Relaxed structures: KCaAs

In KCaAs, every K atom was replaced by Li or Cs. Each began in the structure of KCaAs, and the atoms and the lattice relaxed within its symmetry.

KCaAs (P4/nmm), relaxed in r2SCAN (VASP):
{"group": "P4/nmm", "origin": 2, "cell": {"a": 5.11, "c": 7.679}, "sites": [["As", "2c", 0.25, 0.25, 0.1927], ["Ca", "2a", 0.25, 0.75, 0], ["K", "2c", 0.25, 0.25, 0.6239]]}

KCaAs (P4/nmm), relaxed in PBEsol (VASP):
{"group": "P4/nmm", "origin": 2, "cell": {"a": 5.07, "c": 7.611}, "sites": [["As", "2c", 0.25, 0.25, 0.1931], ["Ca", "2a", 0.25, 0.75, 0], ["K", "2c", 0.25, 0.25, 0.6242]]}

KCaAs (P4/nmm), relaxed in BLYP (Quantum ESPRESSO):
{"group": "P4/nmm", "origin": 2, "cell": {"a": 5.173, "c": 7.808}, "sites": [["As", "2c", 0.25, 0.25, 0.1906], ["Ca", "2a", 0.25, 0.75, 0], ["K", "2c", 0.25, 0.25, 0.6211]]}

KCaAs (P4/nmm), relaxed in mBEEF (VASP):
{"group": "P4/nmm", "origin": 2, "cell": {"a": 5.129, "c": 7.714}, "sites": [["As", "2c", 0.25, 0.25, 0.1939], ["Ca", "2a", 0.25, 0.75, 0], ["K", "2c", 0.25, 0.25, 0.6234]]}

KCaAs (P4/nmm), relaxed in WC (SIESTA):
{"group": "P4/nmm", "origin": 2, "cell": {"a": 5.071, "c": 7.643}, "sites": [["As", "2c", 0.25, 0.25, 0.1937], ["Ca", "2a", 0.25, 0.75, 0], ["K", "2c", 0.25, 0.25, 0.6243]]}

LiCaAs (P4/nmm), unstable to distortion according to a learned potential, relaxed in r2SCAN (VASP):
{"group": "P4/nmm", "origin": 2, "cell": {"a": 5.105, "c": 6.545}, "sites": [["As", "2c", 0.25, 0.25, 0.2123], ["Ca", "2a", 0.25, 0.75, 0], ["Li", "2c", 0.25, 0.25, 0.5869]]}

LiCaAs (P4/nmm), unstable to distortion according to a learned potential, relaxed in PBEsol (VASP):
{"group": "P4/nmm", "origin": 2, "cell": {"a": 5.007, "c": 6.563}, "sites": [["As", "2c", 0.25, 0.25, 0.218], ["Ca", "2a", 0.25, 0.75, 0], ["Li", "2c", 0.25, 0.25, 0.5939]]}

LiCaAs (P4/nmm), unstable to distortion according to a learned potential, relaxed in BLYP (Quantum ESPRESSO):
{"group": "P4/nmm", "origin": 2, "cell": {"a": 5.176, "c": 6.613}, "sites": [["As", "2c", 0.25, 0.25, 0.2089], ["Ca", "2a", 0.25, 0.75, 0], ["Li", "2c", 0.25, 0.25, 0.5774]]}

LiCaAs (P4/nmm), unstable to distortion according to a learned potential, relaxed in mBEEF (VASP):
{"group": "P4/nmm", "origin": 2, "cell": {"a": 5.151, "c": 6.506}, "sites": [["As", "2c", 0.25, 0.25, 0.211], ["Ca", "2a", 0.25, 0.75, 0], ["Li", "2c", 0.25, 0.25, 0.5769]]}

LiCaAs (P4/nmm), unstable to distortion according to a learned potential, relaxed in WC (SIESTA):
{"group": "P4/nmm", "origin": 2, "cell": {"a": 5.048, "c": 6.486}, "sites": [["As", "2c", 0.25, 0.25, 0.2146], ["Ca", "2a", 0.25, 0.75, 0], ["Li", "2c", 0.25, 0.25, 0.6032]]}

CsCaAs (P4/nmm), relaxed in PBEsol (VASP):
{"group": "P4/nmm", "origin": 2, "cell": {"a": 5.133, "c": 8.156}, "sites": [["As", "2c", 0.25, 0.25, 0.179], ["Ca", "2a", 0.25, 0.75, 0], ["Cs", "2c", 0.25, 0.25, 0.6281]]}

CsCaAs (P4/nmm), relaxed in BLYP (Quantum ESPRESSO):
{"group": "P4/nmm", "origin": 2, "cell": {"a": 5.266, "c": 8.566}, "sites": [["As", "2c", 0.25, 0.25, 0.1718], ["Ca", "2a", 0.25, 0.75, 0], ["Cs", "2c", 0.25, 0.25, 0.6312]]}

CsCaAs (P4/nmm), relaxed in mBEEF (VASP):
{"group": "P4/nmm", "origin": 2, "cell": {"a": 5.216, "c": 8.419}, "sites": [["As", "2c", 0.25, 0.25, 0.176], ["Ca", "2a", 0.25, 0.75, 0], ["Cs", "2c", 0.25, 0.25, 0.6278]]}

CsCaAs (P4/nmm), relaxed in HSE06 (VASP):
{"group": "P4/nmm", "origin": 2, "cell": {"a": 5.196, "c": 8.307}, "sites": [["As", "2c", 0.25, 0.25, 0.1767], ["Ca", "2a", 0.25, 0.75, 0], ["Cs", "2c", 0.25, 0.25, 0.6288]]}

CsCaAs (P4/nmm), relaxed in WC (SIESTA):
{"group": "P4/nmm", "origin": 2, "cell": {"a": 5.133, "c": 8.188}, "sites": [["As", "2c", 0.25, 0.25, 0.1802], ["Ca", "2a", 0.25, 0.75, 0], ["Cs", "2c", 0.25, 0.25, 0.6294]]}
